Relaxed point defects in Ti5MoN6 (C2/m)

Each is one defect in a periodic cell, named by the atoms that it adds and removes. Nearby atoms may have rearranged, and its site needn't be the most stable one. Unless it was free, the lattice is the bulk crystal's, which may come from another functional.

Pt in place of one Ti atom (Mo8N48PtTi39), relaxed in r2SCAN:
96
Lattice="-3.4411 0 9.7811 10.4048 0 0.0003 -5.2024 9.0152 -0.0002" pbc="T T T"
Ti 5.205 -0.001 0.022
Ti 5.202 3.044 0.022
Ti -2.576 4.524 0.048
Ti 2.626 4.494 0.047
Ti 0.012 5.975 0.005
Ti 2.503 1.442 0.099
Ti -0.005 3.026 0.054
Ti 5.184 5.988 0.07
Ti -2.702 7.572 0.099
N 3.539 0 1.203
N 6.051 1.565 1.197
N -1.767 2.93 1.191
N 3.446 2.926 1.204
N 0.906 4.516 1.226
N 6.12 4.501 1.22
N -1.752 6.089 1.203
N 3.43 6.089 1.194
N 0.847 7.454 1.194
N 8.655 0.002 1.263
N 0.846 1.653 1.34
N -4.355 7.365 1.343
Mo 1.759 0.004 2.413
Ti -0.856 1.476 2.43
Ti 6.973 3.016 2.446
Mo -0.918 4.5 2.41
Mo 4.301 4.516 2.391
Ti 1.767 6.01 2.442
Ti 4.342 7.541 2.431
Mo 6.843 0 2.461
Ti 4.353 1.482 2.456
Ti 1.775 3.053 2.497
Ti -3.427 5.961 2.497
Ti -0.846 7.536 2.457
N -0.006 0.001 3.688
N 5.111 0.002 3.724
N 7.84 1.524 3.683
N 2.634 1.562 3.695
N 0.037 2.98 3.7
N 5.23 2.984 3.672
N -2.634 4.486 3.727
N 2.58 4.534 3.718
N 0.03 6.033 3.671
N 5.235 6.035 3.7
N -2.569 7.457 3.691
N 2.639 7.493 3.687
Ti 6.106 1.44 4.849
Ti 0.904 7.578 4.848
Ti -1.687 0.003 4.945
Ti 3.469 0.002 4.901
Ti 3.489 3.048 4.924
Ti -1.698 3.057 4.883
Ti -4.298 4.498 4.934
Ti 0.905 4.522 4.933
Ti -1.706 5.97 4.912
Ti 3.494 5.959 4.902
Ti -4.336 7.562 4.95
Ti 0.864 1.455 4.955
N 1.897 0.001 6.059
N 6.975 0.001 6.117
N -0.911 1.571 6.094
N 4.345 1.588 6.081
N -3.501 2.931 6.071
N 1.732 2.947 6.106
N -0.797 4.474 6.079
N 4.418 4.542 6.073
N -3.468 6.074 6.103
N 1.696 6.087 6.074
N -6.11 7.449 6.098
N -0.858 7.428 6.075
Mo 0.117 0.004 7.117
Ti -2.609 1.589 7.304
Ti 5.186 3.089 7.338
Mo -2.596 4.483 7.285
Mo 2.626 4.538 7.27
Ti -0.021 5.936 7.336
Ti 2.588 7.43 7.307
Mo -0.1 9.012 7.305
Ti 2.67 1.47 7.356
Ti -0.007 2.98 7.359
Ti -5.202 6.03 7.356
Ti -2.526 7.551 7.356
N 5.983 1.677 8.519
N 0.784 7.338 8.524
N -4.275 7.492 8.547
N -6.553 9.013 8.517
N 3.428 0.004 8.63
N 0.926 1.527 8.55
N -1.705 2.964 8.612
N 3.492 2.994 8.57
N -4.345 4.53 8.592
N 0.868 4.487 8.583
N -1.708 6.026 8.57
N 3.494 6.054 8.612
Pt -3.145 0.008 9.278
Ti 4.409 1.439 9.778
Ti -0.792 7.584 9.777

Pt in place of one Mo atom (Mo7N48PtTi40), relaxed in r2SCAN:
96
Lattice="-3.4411 0 9.7811 10.4048 0 0.0003 -5.2024 9.0152 -0.0002" pbc="T T T"
Ti 7.77 1.439 0.01
Ti -0.051 3.025 0.041
Ti 7.791 4.51 0.008
Ti 2.584 7.543 0.012
Ti -0.061 5.986 0.069
N 1.093 4.521 1.006
N 3.488 0.01 1.211
N 0.852 1.549 1.214
N 6.045 1.517 1.2
N -1.854 2.897 1.185
N 3.476 2.964 1.204
N 6.058 4.509 1.225
N 3.472 6.05 1.223
N -1.848 6.128 1.169
N -4.351 7.495 1.198
N 0.837 7.479 1.221
N 3.537 9.01 1.171
Pt -0.351 4.46 2.277
Ti 6.963 3.047 2.448
Ti -3.421 5.993 2.435
Ti 4.368 7.554 2.445
Mo 1.817 8.985 2.439
Mo 1.722 0.03 2.504
Ti -0.914 1.486 2.454
Ti 4.393 1.493 2.456
Ti 1.804 2.97 2.453
Ti 1.761 6.044 2.466
Ti -0.916 7.508 2.464
Mo 4.284 4.499 2.551
N -0.064 0.005 3.7
N 2.658 1.558 3.7
N 7.814 1.557 3.709
N 5.255 2.947 3.7
N -2.671 4.512 3.703
N 2.502 4.513 3.699
N 5.24 6.069 3.683
N -2.574 7.468 3.708
N 2.638 7.454 3.711
N -0.009 9.014 3.67
N 0.011 2.871 3.798
N 0.016 6.151 3.791
Ti 3.493 3.075 4.839
Ti 3.49 5.952 4.847
Ti -4.303 7.554 4.846
Ti 8.667 0.009 4.867
Ti 0.898 1.421 4.868
Ti 6.053 1.466 4.92
Ti -1.761 3.07 4.904
Ti 0.86 4.511 4.885
Ti 6.034 4.509 4.888
Ti -1.763 5.941 4.897
Ti 0.84 7.595 4.946
Ti -1.726 9.013 4.89
N 7.023 0.019 6.089
N -0.862 1.521 6.118
N 4.323 1.541 6.091
N -3.483 2.99 6.113
N 1.743 2.967 6.093
N -0.779 4.505 6.074
N 4.348 4.513 6.127
N -3.491 6.034 6.093
N 1.743 6.049 6.109
N -6.065 7.485 6.099
N -0.877 7.491 6.117
N -3.433 8.999 6.124
Ti -2.615 1.493 7.317
Ti 2.648 1.505 7.321
Ti 0.021 3.01 7.308
Ti 5.203 3.006 7.332
Mo -2.497 4.518 7.342
Ti -5.168 6.012 7.34
Ti -0.005 6.005 7.303
Ti -2.607 7.499 7.319
Ti 2.625 7.541 7.323
Mo 5.275 0.013 7.367
Mo 2.599 4.5 7.432
Mo -5.2 9.007 7.444
N -1.804 0.026 8.582
N 0.931 1.573 8.572
N 6.114 1.582 8.598
N -1.688 2.942 8.566
N 3.536 2.937 8.592
N -4.322 4.508 8.578
N 0.84 4.514 8.564
N -1.683 6.083 8.582
N 3.524 6.077 8.575
N -4.269 7.429 8.591
N 0.913 7.449 8.581
N -1.761 8.996 8.56
Ti -0.822 1.47 9.733
Ti 1.805 3.05 9.736
Ti -0.78 4.512 9.682
Ti 1.801 5.97 9.747
Ti -6.039 7.58 9.715
Ti -3.488 9.003 9.736
Ti 6.937 0.008 9.756

Pt in place of one N atom (Mo8N47PtTi40), relaxed in r2SCAN:
96
Lattice="-3.4411 0 9.7811 10.4048 0 0.0003 -5.2024 9.0152 -0.0002" pbc="T T T"
Ti 5.214 3.052 0.032
Ti 0.053 9.013 0.047
Ti -2.573 4.522 0.069
Ti 2.64 4.506 0.061
Ti 5.171 5.941 0.074
Pt 0.854 1.511 1.221
N 6.043 1.565 1.194
N 3.463 2.945 1.193
N -1.774 2.975 1.194
N 0.881 4.546 1.207
N 6.137 4.503 1.209
N -1.748 6.076 1.191
N 3.425 6.09 1.191
N -4.343 7.455 1.223
N 0.853 7.47 1.203
N -1.678 9.002 1.188
N 3.492 9.009 1.188
Mo 6.911 0.037 2.433
Ti 4.304 1.473 2.445
Ti 6.917 2.993 2.447
Mo 4.346 4.541 2.388
Ti 1.761 6.029 2.431
Ti -0.884 7.488 2.447
Ti 4.318 7.521 2.439
Mo -0.925 4.522 2.491
Ti -3.434 5.977 2.469
Ti -1.092 1.501 2.552
Ti 1.865 3.201 2.57
Mo -3.314 8.835 2.62
N 2.643 1.574 3.696
N 0.038 2.993 3.708
N 5.207 2.978 3.688
N -2.673 4.476 3.718
N 2.619 4.582 3.739
N 0.061 6.034 3.699
N 5.228 6.049 3.696
N 2.635 7.501 3.701
N -5.239 9.005 3.683
N -0.045 9.011 3.697
N 7.767 1.545 3.757
N -2.52 7.345 3.764
Ti 0.888 1.45 4.846
Ti -1.749 9.004 4.843
Ti 6.099 1.46 4.88
Ti -1.693 3.056 4.889
Ti -4.289 4.508 4.927
Ti -1.686 5.95 4.853
Ti 3.462 5.967 4.931
Ti -4.305 7.536 4.886
Ti 0.886 7.556 4.862
Ti -6.89 9.01 4.941
Ti 3.479 3.045 4.955
Ti 0.921 4.501 4.974
N 1.806 0.001 6.077
N 4.343 1.518 6.112
N -0.875 1.561 6.073
N -3.481 2.946 6.092
N 1.731 2.937 6.084
N -0.837 4.502 6.118
N 4.428 4.521 6.079
N -3.472 6.062 6.11
N 1.712 6.071 6.078
N -6.073 7.477 6.107
N -0.862 7.47 6.103
N 1.775 9.007 6.093
Mo 0.024 0.022 7.306
Ti -2.583 1.485 7.329
Ti 2.597 1.491 7.322
Ti 0.041 2.985 7.308
Ti 5.221 3.06 7.335
Mo 2.643 4.517 7.278
Ti -5.207 6.001 7.343
Ti 0.042 5.995 7.343
Ti -2.581 7.531 7.32
Ti 2.566 7.488 7.319
Mo -2.658 4.505 7.36
Mo 0.037 8.998 7.4
N -6.97 9 8.546
N 3.437 0 8.572
N 1.006 1.548 8.552
N 6.107 1.59 8.555
N -1.662 2.985 8.55
N 3.514 2.982 8.569
N 0.871 4.484 8.571
N -4.448 4.59 8.557
N -1.691 6.03 8.562
N 3.494 6.053 8.585
N 0.895 7.354 8.551
N -4.295 7.491 8.565
Ti -0.651 1.45 9.582
Ti -3.458 3.215 9.569
Ti 1.614 8.872 9.576
Ti -3.43 5.983 9.737
Ti -0.833 7.535 9.719
Ti 4.378 1.463 9.758
Ti -6.06 7.577 9.769
